Relaxed crystal structures

ZrMoSi (P-62m), relaxed in r2SCAN:
{"group": "P-62m", "cell": {"a": 7.055, "c": 3.517}, "sites": [["Zr", "3f", 0.6004, 0, 0], ["Si", "1a", 0, 0, 0], ["Mo", "3g", 0.2557, 0, 0.5], ["Si", "2d", "1/3", "2/3", 0.5]]}

ZrTcSi (P-62m), relaxed in r2SCAN:
{"group": "P-62m", "cell": {"a": 6.974, "c": 3.419}, "sites": [["Zr", "3f", 0.5969, 0, 0], ["Si", "1a", 0, 0, 0], ["Tc", "3g", 0.2532, 0, 0.5], ["Si", "2d", "1/3", "2/3", 0.5]]}

Zr3Tc3Si2B (P-62m), relaxed in r2SCAN:
{"group": "P-62m", "cell": {"a": 6.843, "c": 3.379}, "sites": [["Zr", "3f", 0.6154, 0, 0], ["B", "1a", 0, 0, 0], ["Tc", "3g", 0.2407, 0, 0.5], ["Si", "2d", "1/3", "2/3", 0.5]]}

Zr3Tc3BeSi2 (P-62m), relaxed in r2SCAN:
{"group": "P-62m", "cell": {"a": 6.86, "c": 3.452}, "sites": [["Zr", "3f", 0.614, 0, 0], ["Be", "1a", 0, 0, 0], ["Tc", "3g", 0.2491, 0, 0.5], ["Si", "2d", "1/3", "2/3", 0.5]]}
